Relaxed structures: Cmcm SnSe(010) on F-43m InP(100)

2 cells of SnSe(010) on 2 of InP(100), with [10-1] along [001]; the film is strained by −1.6% and −2.2% in the plane and +1.1% along its normal. The learned potential PET-MAD placed the film on the substrate, for up to three pairs of terminations. DFT then relaxed up to 6 Å on each side of the interface, with the rest of the substrate held and the rest of the film rigid, and the same atoms of each slab alone.

The interface (16 In, 16 P, 16 Se and 16 Sn atoms), relaxed in r2SCAN+rVV10:
64
Lattice="4.162 4.162 0 -4.162 4.162 0 0 0 60.48" pbc="T T F"
In -0.001 0.005 7.796
P 0.001 2.387 8.003
P 0.001 5.946 8.001
In -2.08 6.242 9.556
In 2.078 6.242 9.557
P -2.088 4.161 11.044
P 2.088 4.16 11.045
In 0 0 12.508
In 0 4.162 12.508
P 0 2.081 13.979
P 0 6.243 13.979
In -2.081 2.081 15.451
In 2.081 2.081 15.451
P -2.081 4.162 16.922
P 2.081 4.162 16.922
In 0 0 18.394
In 0 4.162 18.394
P 0 2.081 19.865
P 0 6.243 19.865
In -2.081 2.081 21.337
In 2.081 2.081 21.337
P -2.081 4.162 22.808
P 2.081 4.162 22.808
In 0 0 24.28
In 0 4.162 24.28
P 0.004 2.09 25.741
P 0.007 6.235 25.757
In -2.059 2.111 27.235
In 2.072 2.104 27.229
P -2.367 4.176 28.78
P 2.387 4.168 28.771
In 0.011 4.284 29.26
Sn 2.311 2.87 31.744
Sn -2.058 2.826 31.799
Se 0.187 4.774 32.023
Se 0.159 0.61 32.148
Se 2.225 2.674 34.546
Se -1.938 2.681 34.569
Sn -0.022 0.597 34.858
Sn -0.105 4.762 34.902
Sn 0.279 2.727 37.759
Sn 0.279 6.889 37.759
Se -1.801 4.809 38.061
Se 2.362 4.809 38.061
Se 0.28 2.728 40.492
Se 0.28 6.89 40.492
Sn -1.804 4.807 40.792
Sn 2.358 4.807 40.792
Sn -1.802 2.727 43.69
Sn 2.36 2.727 43.69
Se 0.281 0.647 43.991
Se 0.281 4.809 43.991
Se -1.801 2.728 46.422
Se 2.361 2.728 46.422
Sn 0.277 0.645 46.722
Sn 0.277 4.807 46.722
Sn 0.222 2.701 49.656
Sn 0.222 6.863 49.656
Se -1.82 4.799 49.952
Se 2.342 4.799 49.952
Se 0.265 2.72 52.371
Se 0.265 6.882 52.371
Sn -1.827 4.793 52.669
Sn 2.335 4.793 52.669

The strained slab of Cmcm SnSe(010) alone (16 Se and 16 Sn atoms), relaxed in r2SCAN+rVV10:
32
Lattice="4.162 4.162 0 -4.162 4.162 0 0 0 34.56" pbc="T T F"
Sn -1.812 2.472 6.894
Sn 2.338 2.482 6.895
Se 0.33 0.49 7.219
Se 0.353 4.635 7.222
Se -1.768 2.544 9.598
Se 2.415 2.529 9.6
Sn 0.238 0.361 9.93
Sn 0.221 4.533 9.93
Sn 0.356 2.555 12.813
Sn 0.356 6.717 12.813
Se -1.724 4.638 13.115
Se 2.438 4.638 13.115
Se 0.356 2.556 15.546
Se 0.356 6.719 15.546
Sn -1.727 4.635 15.846
Sn 2.435 4.635 15.846
Sn -1.725 2.555 18.744
Sn 2.437 2.555 18.744
Se 0.357 0.476 19.045
Se 0.357 4.638 19.045
Se -1.725 2.556 21.476
Se 2.437 2.556 21.476
Sn 0.354 0.473 21.777
Sn 0.354 4.635 21.777
Sn 0.298 2.529 24.71
Sn 0.298 6.691 24.71
Se -1.743 4.628 25.006
Se 2.419 4.628 25.006
Se 0.341 2.549 27.426
Se 0.341 6.711 27.426
Sn -1.751 4.622 27.723
Sn 2.411 4.622 27.723

The interface (16 In, 16 P, 16 Se and 16 Sn atoms), relaxed in r2SCAN+rVV10:
64
Lattice="4.162 4.162 0 -4.162 4.162 0 0 0 60.48" pbc="T T F"
P 0.004 6.188 7.05
In -1.606 6.25 8.873
In 1.603 6.253 8.883
P -2.086 4.17 10.284
P 2.081 4.167 10.281
In -0.003 0.025 11.78
In -0.002 4.137 11.775
P 0 2.081 13.244
P 0 6.243 13.244
In -2.081 2.081 14.715
In 2.081 2.081 14.715
P -2.081 4.162 16.187
P 2.081 4.162 16.187
In 0 0 17.658
In 0 4.162 17.658
P 0 2.081 19.13
P 0 6.243 19.13
In -2.081 2.081 20.602
In 2.081 2.081 20.602
P -2.081 4.162 22.073
P 2.081 4.162 22.073
In 0 0 23.545
In 0 4.162 23.545
P 0 2.081 25.016
P 0 6.243 25.016
In -2.084 6.189 26.47
In 2.086 6.193 26.517
P -1.995 4.14 27.997
P 2.09 4.066 27.967
In 0.046 0.17 29.35
In 0.08 4.394 29.569
P -0.675 2.182 30.691
Sn 0.783 6.35 31.662
Sn 0.708 2.207 32.759
Se 2.142 4.361 32.898
Se -1.586 4.676 32.942
Se -0.001 2.282 35.249
Se 0.208 6.728 35.367
Sn -2.074 4.444 35.705
Sn 1.9 4.677 35.695
Sn -1.746 2.371 38.578
Sn -1.746 6.533 38.578
Se -3.826 4.453 38.879
Se 0.336 4.453 38.879
Se -1.746 2.372 41.31
Se -1.746 6.534 41.31
Sn -3.829 4.451 41.611
Sn 0.333 4.451 41.611
Sn 0.335 2.371 44.508
Sn 0.335 6.533 44.508
Se -1.745 4.453 44.81
Se 2.417 4.453 44.81
Se 0.335 2.372 47.241
Se 0.335 6.534 47.241
Sn -1.748 4.451 47.541
Sn 2.414 4.451 47.541
Sn -1.804 2.345 50.475
Sn -1.804 6.507 50.475
Se -3.845 4.443 50.771
Se 0.317 4.443 50.771
Se -1.761 2.364 53.19
Se -1.761 6.526 53.19
Sn -3.853 4.437 53.487
Sn 0.309 4.437 53.487
